Relaxed surfaces of Sr2RhO3 (Immm)

Miller indices refer to the conventional cell with roughly a = 3.7 Å, b = 3.9 Å, c = 13.1 Å. A slab's termination, or an adsorbate's site, needn't be the most stable one. Unless it was free, the lattice is the bulk crystal's, which may come from another functional.

A (001) slab (24 O, 8 Rh and 16 Sr atoms), relaxed in r2SCAN+rVV10:
48
Lattice="3.5866 0 0 0 15.3191 0 0 0 26.0462" pbc="T T F"
O 0 3.835 7.701
O 0 7.654 7.701
O 0 11.495 7.701
O 0 15.314 7.701
Sr 1.793 1.915 7.874
Sr 1.793 5.744 7.852
Sr 1.793 9.575 7.874
Sr 1.793 13.404 7.852
O 0 1.915 9.762
Rh 0 3.848 9.777
O 0 5.745 9.77
Rh 0 7.641 9.777
O 0 9.574 9.762
Rh 0 11.508 9.777
O 0 13.404 9.77
Rh 0 15.301 9.777
Sr 1.793 1.918 11.706
Sr 1.793 5.741 11.725
Sr 1.793 9.578 11.706
Sr 1.793 13.401 11.725
O 0 -0.001 11.872
O 0 3.831 11.875
O 0 7.658 11.872
O 0 11.49 11.875
O 1.793 1.913 14.172
O 1.793 5.746 14.174
O 1.793 9.573 14.172
O 1.793 13.405 14.174
Sr 0 0.003 14.322
Sr 0 3.826 14.34
Sr 0 7.663 14.322
Sr 0 11.486 14.34
O 1.793 -0.001 16.276
Rh 1.793 1.896 16.269
O 1.793 3.829 16.284
Rh 1.793 5.762 16.27
O 1.793 7.659 16.276
Rh 1.793 9.556 16.269
O 1.793 11.489 16.284
Rh 1.793 13.422 16.27
Sr 0 0 18.194
Sr 0 3.829 18.172
Sr 0 7.659 18.194
Sr 0 11.489 18.172
O 1.793 1.909 18.345
O 1.793 5.749 18.345
O 1.793 9.568 18.345
O 1.793 13.409 18.345

A (001) slab (36 O, 12 Rh and 24 Sr atoms), relaxed in r2SCAN+rVV10 with the first 24 atoms held:
72
Lattice="3.5866 0 0 0 15.3191 0 0 0 32.5197" pbc="T T F"
O 1.793 1.912 14.173
O 1.793 5.747 14.176
O 1.793 9.571 14.173
O 1.793 13.406 14.176
Sr 0 0.002 14.324
Sr 0 3.827 14.341
Sr 0 7.662 14.324
Sr 0 11.486 14.341
O 1.793 0 16.26
Rh 1.793 1.898 16.259
O 1.793 3.829 16.26
Rh 1.793 5.761 16.26
O 1.793 7.659 16.26
Rh 1.793 9.558 16.259
O 1.793 11.489 16.26
Rh 1.793 13.42 16.26
Sr 0 3.832 18.179
Sr 0 7.656 18.196
Sr 0 11.492 18.179
Sr 0 15.316 18.196
O 1.793 1.912 18.344
O 1.793 5.747 18.346
O 1.793 9.572 18.344
O 1.793 13.407 18.346
O 0 3.835 7.701
O 0 7.654 7.701
O 0 11.495 7.701
O 0 15.314 7.701
Sr 1.793 1.915 7.874
Sr 1.793 5.744 7.852
Sr 1.793 9.575 7.874
Sr 1.793 13.404 7.852
O 0 1.915 9.762
Rh 0 3.848 9.777
O 0 5.745 9.77
Rh 0 7.641 9.777
O 0 9.574 9.762
Rh 0 11.508 9.777
O 0 13.404 9.77
Rh 0 15.301 9.777
Sr 1.793 1.918 11.706
Sr 1.793 5.741 11.725
Sr 1.793 9.578 11.706
Sr 1.793 13.401 11.725
O 0 -0.001 11.872
O 0 3.831 11.875
O 0 7.658 11.872
O 0 11.49 11.875
O 0 0.001 20.648
O 0 3.828 20.645
O 0 7.66 20.648
O 0 11.488 20.645
Sr 1.793 1.918 20.795
Sr 1.793 5.741 20.814
Sr 1.793 9.577 20.795
Sr 1.793 13.4 20.814
Rh 0 0.018 22.743
O 0 1.914 22.749
Rh 0 3.811 22.743
Rh 0 7.677 22.743
O 0 9.574 22.749
Rh 0 11.47 22.743
O 0 5.744 22.757
O 0 13.404 22.757
Sr 1.793 5.744 24.646
Sr 1.793 13.403 24.646
Sr 1.793 1.915 24.668
Sr 1.793 9.574 24.668
O 0 0.005 24.819
O 0 3.824 24.819
O 0 7.664 24.819
O 0 11.483 24.819

A (001) slab (24 O, 8 Rh and 16 Sr atoms), relaxed in r2SCAN+rVV10:
48
Lattice="3.5833 0 0 0 15.3152 0 0 0 26.0455" pbc="T T F"
O 1.792 1.91 7.7
O 1.792 5.75 7.7
O 1.792 9.568 7.7
O 1.792 13.407 7.7
Sr 0 0.001 7.85
Sr 0 3.83 7.872
Sr 0 7.659 7.85
Sr 0 11.488 7.872
O 1.792 0.001 9.769
Rh 1.792 1.897 9.776
O 1.792 3.829 9.761
Rh 1.792 5.762 9.776
O 1.792 7.659 9.769
Rh 1.792 9.555 9.776
O 1.792 11.487 9.761
Rh 1.792 13.42 9.776
Sr 0 3.832 11.706
Sr 0 7.654 11.724
Sr 0 11.49 11.706
Sr 0 15.312 11.724
O 1.792 1.913 11.871
O 1.792 5.744 11.874
O 1.792 9.571 11.871
O 1.792 13.402 11.874
O 0 0 14.174
O 0 3.827 14.172
O 0 7.658 14.174
O 0 11.484 14.172
Sr 1.792 1.917 14.321
Sr 1.792 5.739 14.34
Sr 1.792 9.575 14.321
Sr 1.792 13.397 14.34
Rh 0 0.017 16.27
O 0 1.913 16.276
Rh 0 3.809 16.269
O 0 5.742 16.284
Rh 0 7.674 16.27
O 0 9.57 16.276
Rh 0 11.467 16.269
O 0 13.399 16.284
Sr 1.792 1.913 18.195
Sr 1.792 5.741 18.173
Sr 1.792 9.57 18.195
Sr 1.792 13.399 18.173
O 0 0.003 18.345
O 0 3.821 18.346
O 0 7.661 18.345
O 0 11.479 18.346
